Relaxed structures from a DFT study of Sc on Zn's site in ZnO (P63mc)

They can include metastable forms, forms that only their symmetry keeps from distorting, and reference structures, such as a clean host or a free molecule. Many lattices were held, and may come from another functional. Learned potentials proposed many of the starting structures, and made any amorphous part.

A supercell with the defect (70 O, 1 Sc and 69 Zn atoms, charge +1), relaxed in r2SCAN:
140
Lattice="0 11.2078 -5.2115 8.0885 -8.4059 -5.2115 -8.0885 -8.4059 -5.2115" pbc="T T T"
O -0.028 -9.323 -13.665
O 0.003 -3.735 -13.664
Zn -0.026 -7.42 -13.026
Zn -1.616 -4.66 -13.032
Zn 1.616 -4.666 -13.033
Zn -3.226 -1.869 -13.034
Zn 0.002 -1.872 -13.021
Zn 3.234 -1.874 -13.024
O 0.004 -13.068 -11.062
O -1.605 -10.275 -11.059
O 1.618 -10.274 -11.077
O -3.223 -7.479 -11.053
O 0.006 -7.48 -11.059
O 3.228 -7.479 -11.059
O -1.61 -4.674 -11.054
O 1.617 -4.676 -11.058
O 0.006 -1.874 -11.051
O 3.23 -1.873 -11.052
O -1.613 0.935 -11.051
O 4.849 0.935 -11.05
O -4.849 0.95 -11.052
O -3.219 -1.872 -11.05
O 1.618 0.931 -11.042
Zn -4.813 -0.911 -10.475
Zn -0.002 -14.945 -10.428
Zn 1.618 -12.171 -10.398
Zn -1.62 -12.145 -10.421
Zn -0.024 -9.324 -10.393
Zn -1.614 -6.536 -10.421
Zn 1.617 -6.531 -10.416
Zn -3.223 -3.741 -10.43
Zn 0.006 -3.739 -10.42
Zn 3.228 -3.738 -10.421
Zn -1.599 -0.93 -10.427
Zn 1.618 -0.937 -10.415
Zn 4.836 -0.931 -10.426
Zn -6.472 1.879 -10.431
Zn -3.221 1.881 -10.431
Zn 0.003 1.872 -10.421
Zn 3.232 1.871 -10.42
Zn 6.459 1.881 -10.432
O -4.85 -6.557 -8.456
O -6.472 -3.77 -8.455
O -4.824 -0.918 -8.454
O -3.223 1.877 -8.453
O 6.458 1.877 -8.454
O -4.856 4.67 -8.452
O -1.609 -12.142 -8.448
O 1.618 -12.136 -8.444
O -3.225 -9.346 -8.449
O 0.006 -9.337 -8.439
O 3.229 -9.337 -8.439
O -1.613 -6.537 -8.446
O 1.618 -6.536 -8.444
O 4.848 -6.538 -8.446
O -3.241 -3.733 -8.446
O 0.002 -3.737 -8.443
O 3.234 -3.737 -8.443
O 6.476 -3.733 -8.446
O -1.601 -0.928 -8.449
O 1.618 -0.934 -8.441
O 4.839 -0.927 -8.449
O -6.472 1.858 -8.449
O 0.003 1.871 -8.443
O 3.233 1.871 -8.443
O -1.618 4.674 -8.447
O 1.617 4.679 -8.417
O 4.855 4.674 -8.446
Sc -6.47 -1.869 -7.865
Zn -4.848 -10.266 -7.824
Zn -1.613 -10.279 -7.814
Zn 1.618 -10.274 -7.8
Zn 4.848 -10.277 -7.813
Zn -3.223 -7.481 -7.825
Zn 0.005 -7.463 -7.805
Zn 3.232 -7.463 -7.803
Zn -4.82 -4.719 -7.819
Zn -1.609 -4.671 -7.813
Zn 1.616 -4.67 -7.804
Zn 4.845 -4.672 -7.815
Zn -3.177 -1.875 -7.815
Zn 0.011 -1.873 -7.809
Zn 3.226 -1.873 -7.81
Zn 6.414 -1.875 -7.815
Zn -1.609 0.939 -7.82
Zn 1.617 0.934 -7.821
Zn 4.845 0.94 -7.816
Zn -4.831 0.986 -7.815
Zn -3.234 3.747 -7.821
Zn -0.007 3.736 -7.824
Zn 3.242 3.736 -7.826
Zn -1.631 6.537 -7.824
Zn 1.617 6.542 -7.786
O -4.857 -4.663 -5.85
O -6.471 -7.464 -5.846
O -3.233 -7.463 -5.847
O 0.004 -7.468 -5.83
O 3.231 -7.468 -5.829
O 6.469 -7.463 -5.847
O -1.617 -4.664 -5.836
O 1.617 -4.67 -5.826
O 4.852 -4.664 -5.837
O -3.248 -1.869 -5.847
O -0.004 -1.875 -5.833
O 3.239 -1.874 -5.833
O -1.629 0.927 -5.843
O 1.618 0.929 -5.842
O -3.243 3.731 -5.842
O -0.013 3.726 -5.838
O 3.248 3.726 -5.839
O -1.633 6.533 -5.839
O 1.618 6.539 -5.765
O -0.004 9.355 -5.841
Zn 1.618 4.626 -5.266
Zn -0.04 7.495 -5.263
Zn -4.851 -6.539 -5.217
Zn -1.615 -6.533 -5.214
Zn 1.617 -6.534 -5.19
Zn 4.851 -6.533 -5.214
Zn -3.234 -3.74 -5.209
Zn 0.003 -3.74 -5.194
Zn 3.233 -3.74 -5.194
Zn -4.83 -0.918 -5.181
Zn -1.618 -0.938 -5.213
Zn 1.617 -0.94 -5.215
Zn 4.853 -0.939 -5.212
Zn -3.239 1.869 -5.211
Zn -0.005 1.85 -5.225
Zn 3.241 1.85 -5.225
Zn -1.631 4.665 -5.219
O -3.244 -3.735 -3.236
O 0.002 -3.74 -3.209
O 3.233 -3.739 -3.209
O -1.627 -0.94 -3.238
O 1.618 -0.94 -3.237
O -0.003 1.849 -3.245
Zn -0.004 -1.863 -2.616
Zn -1.628 0.925 -2.613
Zn 1.616 0.923 -2.613
Zn -0.036 3.687 -2.608
